Relaxed structures from a DFT study of the aqueous cleavage of the Zr-O bond of Zr(OH)3-OZr(OH)3 (a cluster model of ZrO2) by OH⁻; 3 further explicit waters, hydrolysis

They can include metastable forms and fragments. Learned potentials proposed many of the starting structures.

The reactants' complex (13 H, 11 O and 2 Zr atoms, charge -1, singlet), relaxed in B3LYP-D4 in a continuum of water:
26
pbc="F F F"
O 3.627 0.778 1.842
Zr 2.068 0.798 0.606
O 2.293 2.766 0.132
O 2.702 -0.576 -0.691
O 0.215 0.878 -0.582
Zr -1.155 -0.635 -1.371
O -0.746 -1.594 0.757
O -2.564 0.505 -0.311
O -1.5 0.206 -3.181
O 0.582 -1.626 -1.982
O -1.673 1.572 2.038
O -2.373 -2.246 -1.559
O 0.735 0.143 2.071
H 4.183 0.84 2.625
H 1.799 3.137 -0.613
H 1.986 -1.008 -1.232
H -0.183 -1 1.34
H -3.472 0.18 -0.239
H -2.188 0.865 -3.348
H -0.269 1.7 -0.409
H -0.292 -2.45 0.729
H -2.043 1.207 1.194
H -0.81 1.111 2.124
H -2.652 -2.869 -0.874
H 0.642 -2.591 -2.007
H 1.087 -0.092 2.942

The products' complex (13 H, 11 O and 2 Zr atoms, charge -1, singlet), relaxed in B3LYP-D4 in a continuum of water:
26
pbc="F F F"
O 1.166 -2.275 -0.701
Zr 0.43 -2.2 1.2
O -1.365 -1.187 1.37
O 1.572 -2.829 2.786
O 1.4 -0.367 1.531
Zr -0.398 1.907 -1.581
O -1.662 1.115 0.207
O -2.077 1.982 -2.739
O 0.936 2.718 -2.901
O -0.683 3.687 -0.601
O 1.332 1.687 -0.028
O -0.007 -0.029 -1.892
O -0.469 -4.007 1.16
H 1.016 -3.058 -1.25
H -2.186 -1.698 1.33
H 1.447 -3.742 3.081
H -1.848 1.751 0.913
H -2.605 2.787 -2.836
H 1.439 2.166 -3.516
H 2.045 -0.216 2.234
H -1.542 0.214 0.654
H 1.482 2.464 0.53
H 1.359 0.877 0.593
H 0.41 -0.822 -1.493
H -0.597 3.921 0.332
H -0.594 -4.847 1.617
